Relaxed crystal structures

NiTa2Se7 (C2/m), relaxed in r2SCAN:
{"group": "C2/m", "cell": {"a": 13.983, "b": 3.51, "c": 18.555, "beta": 92.55}, "sites": [["Ta", "4i", 0.392, 0, 0.2558], ["Ta", "4i", 0.7898, 0, 0.0696], ["Ni", "4i", 0.7959, 0, 0.4332], ["Se", "4i", 0.7605, 0, 0.2102], ["Se", "4i", 0.0271, 0, 0.2349], ["Se", "4i", 0.9421, 0, 0.3559], ["Se", "4i", 0.4185, 0, 0.1053], ["Se", "4i", 0.2469, 0, 0.3545], ["Se", "4i", 0.1528, 0, 0.0599], ["Se", "4i", 0.3544, 0, 0.5058]]}

K3TaSe6 (P-42m), relaxed in r2SCAN:
{"group": "P-42m", "cell": {"a": 8.406, "c": 9.233}, "sites": [["Ta", "1a", 0, 0, 0], ["Ta", "1b", 0.5, 0.5, 0.5], ["K", "1c", 0, 0, 0.5], ["K", "1d", 0.5, 0.5, 0], ["K", "4m", 0, 0.5, 0.2255], ["Se", "4n", 0.1442, 0.1442, 0.2158], ["Se", "4n", 0.2249, 0.2249, 0.9814], ["Se", "4n", 0.3326, 0.3326, 0.6472]]}

K3TaSe6 (P1), no spin, relaxed in r2SCAN:
{"group": "P1", "cell": {"a": 8.465, "b": 8.423, "c": 9.161, "alpha": 92.92, "beta": 89.2, "gamma": 90.13}, "sites": [["Ta", "1a", 0, 0, 0], ["Ta", "1a", 0.492, 0.4822, 0.5112], ["K", "1a", 0.107, -0.0265, 0.4949], ["K", "1a", 0.4937, 0.4982, 0.0564], ["K", "1a", 0.0031, 0.5312, 0.1927], ["K", "1a", -0.0241, 0.4499, 0.7022], ["K", "1a", 0.508, 0.0357, 0.2653], ["K", "1a", 0.4898, -0.0295, 0.7965], ["Se", "1a", 0.1539, 0.1832, 0.1939], ["Se", "1a", 0.8638, 0.9032, 0.2399], ["Se", "1a", 0.1321, 0.807, 0.7986], ["Se", "1a", 0.8491, 0.0942, 0.7688], ["Se", "1a", 0.2173, 0.2223, 0.9443], ["Se", "1a", 0.7749, 0.779, 1.0192], ["Se", "1a", 0.2323, 0.7912, 0.0357], ["Se", "1a", 0.779, 0.2225, -0.0035], ["Se", "1a", 0.328, 0.2652, 0.5862], ["Se", "1a", 0.6146, 0.6056, 0.7202], ["Se", "1a", 0.3377, 0.6734, 0.385], ["Se", "1a", 0.6965, 0.3744, 0.3519]]}

K3TaSe6 (P1), relaxed in r2SCAN:
{"group": "P1", "cell": {"a": 8.459, "b": 8.425, "c": 9.159, "alpha": 92.99, "beta": 89.22, "gamma": 90.23}, "sites": [["Ta", "1a", 0, 0, 0], ["Ta", "1a", 0.4927, 0.4818, 0.5114], ["K", "1a", 0.108, -0.0283, 0.4946], ["K", "1a", 0.4938, 0.4977, 0.0572], ["K", "1a", 0.0032, 0.5301, 0.1877], ["K", "1a", -0.0253, 0.4491, 0.6932], ["K", "1a", 0.5092, 0.0363, 0.2649], ["K", "1a", 0.4892, -0.0296, 0.7961], ["Se", "1a", 0.155, 0.1833, 0.1937], ["Se", "1a", 0.8645, 0.903, 0.2401], ["Se", "1a", 0.1308, 0.8061, 0.7985], ["Se", "1a", 0.8488, 0.0944, 0.7689], ["Se", "1a", 0.2169, 0.2224, 0.9438], ["Se", "1a", 0.7738, 0.7796, 0.0194], ["Se", "1a", 0.2327, 0.7917, 0.0351], ["Se", "1a", 0.7792, 0.2224, -0.0031], ["Se", "1a", 0.3289, 0.264, 0.5854], ["Se", "1a", 0.6139, 0.6055, 0.7212], ["Se", "1a", 0.3382, 0.672, 0.3846], ["Se", "1a", 0.6989, 0.3752, 0.3533]]}

K2NaTaSe6 (P-42m), relaxed in r2SCAN:
{"group": "P-42m", "cell": {"a": 8.32, "c": 8.821}, "sites": [["Ta", "1a", 0, 0, 0], ["Ta", "1b", 0.5, 0.5, 0.5], ["Na", "1c", 0, 0, 0.5], ["Na", "1d", 0.5, 0.5, 0], ["K", "4m", 0, 0.5, 0.2243], ["Se", "4n", 0.14, 0.14, 0.2291], ["Se", "4n", 0.2316, 0.2316, 0.988], ["Se", "4n", 0.3306, 0.3306, 0.6524]]}

Cs3TaSe6 (P1), relaxed in r2SCAN:
{"group": "P1", "cell": {"a": 9.04, "b": 9.211, "c": 9.412, "alpha": 96.6, "beta": 89.51, "gamma": 90.85}, "sites": [["Ta", "1a", 0, 0, 0], ["Ta", "1a", 0.51, 0.4828, 0.5051], ["Cs", "1a", 0.1363, 0.9681, 0.4912], ["Cs", "1a", 0.4915, 0.4975, 0.0169], ["Cs", "1a", 0.0032, 0.5312, 0.1518], ["Cs", "1a", 0.9985, 0.4387, 0.6198], ["Cs", "1a", 0.5098, 0.0497, 0.241], ["Cs", "1a", 0.4998, 0.9647, 0.7764], ["Se", "1a", 0.1338, 0.1792, 0.1991], ["Se", "1a", 0.8691, 0.9157, 0.2258], ["Se", "1a", 0.1257, 0.8095, 0.8089], ["Se", "1a", 0.8755, 0.0815, 0.7682], ["Se", "1a", 0.2075, 0.2045, 0.9624], ["Se", "1a", 0.7821, 0.8001, 0.0049], ["Se", "1a", 0.225, 0.8189, 0.0391], ["Se", "1a", 0.7961, 0.2045, 0.9885], ["Se", "1a", 0.3776, 0.2804, 0.592], ["Se", "1a", 0.6468, 0.6133, 0.6957], ["Se", "1a", 0.34, 0.6406, 0.4011], ["Se", "1a", 0.69, 0.39, 0.3303]]}

Cs3TaSe4 (I-43m), no spin, relaxed in r2SCAN:
{"group": "I-43m", "cell": {"a": 8.724}, "sites": [["Ta", "2a", 0, 0, 0], ["Cs", "6b", 0, 0.5, 0.5], ["Se", "8c", 0.1594, 0.1594, 0.1594]]}

Tl3TaSe6 (P1), relaxed in r2SCAN:
{"group": "P1", "cell": {"a": 8.458, "b": 8.322, "c": 8.98, "alpha": 91.57, "beta": 87.15, "gamma": 90.68}, "sites": [["Ta", "1a", 0, 0, 0], ["Ta", "1a", 0.4931, 0.4767, 0.5181], ["Tl", "1a", 0.135, 0.9585, 0.4881], ["Tl", "1a", 0.4896, 0.4944, 0.0723], ["Tl", "1a", -0.0022, 0.5156, 0.1436], ["Tl", "1a", 0.9544, 0.446, 0.6084], ["Tl", "1a", 0.5252, 0.0346, 0.2379], ["Tl", "1a", 0.49, 0.9663, 0.7886], ["Se", "1a", 0.1514, 0.1766, 0.1966], ["Se", "1a", 0.8665, 0.8871, 0.2468], ["Se", "1a", 0.1221, 0.8001, 0.7948], ["Se", "1a", 0.8535, 0.1071, 0.7651], ["Se", "1a", 0.218, 0.225, 0.9389], ["Se", "1a", 0.7645, 0.7798, 0.0239], ["Se", "1a", 0.2359, 0.7941, 0.0285], ["Se", "1a", 0.7789, 0.2232, 1.0003], ["Se", "1a", 0.3171, 0.2613, 0.5933], ["Se", "1a", 0.6211, 0.5893, 0.7274], ["Se", "1a", 0.354, 0.6764, 0.3859], ["Se", "1a", 0.7009, 0.3637, 0.3574]]}

K3TaSe6 (C2), no spin, relaxed in r2SCAN:
{"group": "C2", "cell": {"a": 12.557, "b": 8.299, "c": 12.685, "beta": 98.27}, "sites": [["Ta", "2a", 0, 0, 0], ["Ta", "2b", 0, 0.4776, 0.5], ["K", "4c", 0.7405, 1.0052, 0.3094], ["K", "4c", 0.8998, 0.5087, 0.1072], ["K", "4c", 0.639, 0.4919, 0.3484], ["Se", "4c", 0.9472, 0.1372, 0.1712], ["Se", "4c", 0.8182, 0.8614, 0.02], ["Se", "4c", 0.112, 0.226, 0.1204], ["Se", "4c", 0.8967, 0.7673, 0.8736], ["Se", "4c", 0.015, 0.6499, 0.6532], ["Se", "4c", 0.8425, 0.3079, 0.4907]]}

Tl3TaSe6 (C2), relaxed in r2SCAN:
{"group": "C2", "cell": {"a": 12.665, "b": 8.392, "c": 12.404, "beta": 96.69}, "sites": [["Ta", "2a", 0, 0, 0], ["Ta", "2b", 0, 0.453, 0.5], ["Tl", "4c", 0.7231, 0.9873, 0.3218], ["Tl", "4c", 0.8991, 0.5037, 0.0985], ["Tl", "4c", 0.6392, 0.4848, 0.3352], ["Se", "4c", 0.9501, 0.1377, 0.1779], ["Se", "4c", 0.82, 0.8644, 0.0282], ["Se", "4c", 0.1128, 0.2215, 0.1204], ["Se", "4c", 0.8981, 0.7687, 0.8784], ["Se", "4c", -0.0021, 0.6225, 0.6551], ["Se", "4c", 0.8409, 0.2925, 0.4858]]}

K3TaSe6 (P1), relaxed in PBEsol:
{"group": "P1", "cell": {"a": 8.404, "b": 8.372, "c": 8.884, "alpha": 93.81, "beta": 88.67, "gamma": 89.89}, "sites": [["Ta", "1a", 0, 0, 0], ["Ta", "1a", 0.4976, 0.4839, 0.5055], ["K", "1a", 0.1167, -0.0189, 0.4935], ["K", "1a", 0.4938, 0.4986, 0.0381], ["K", "1a", 0.0015, 0.5398, 0.2125], ["K", "1a", -0.0113, 0.448, 0.737], ["K", "1a", 0.5007, 0.0321, 0.2388], ["K", "1a", 0.4963, -0.0334, 0.7841], ["Se", "1a", 0.1441, 0.187, 0.202], ["Se", "1a", 0.8581, 0.9076, 0.2438], ["Se", "1a", 0.1398, 0.8069, 0.7936], ["Se", "1a", 0.8551, 0.0889, 0.7611], ["Se", "1a", 0.2242, 0.2188, 0.9456], ["Se", "1a", 0.7787, 0.775, 0.0128], ["Se", "1a", 0.2323, 0.7889, 0.0413], ["Se", "1a", 0.7787, 0.2237, -0.0025], ["Se", "1a", 0.3321, 0.2761, 0.6008], ["Se", "1a", 0.6409, 0.6133, 0.7069], ["Se", "1a", 0.3426, 0.6777, 0.3811], ["Se", "1a", 0.6892, 0.3601, 0.3317]]}
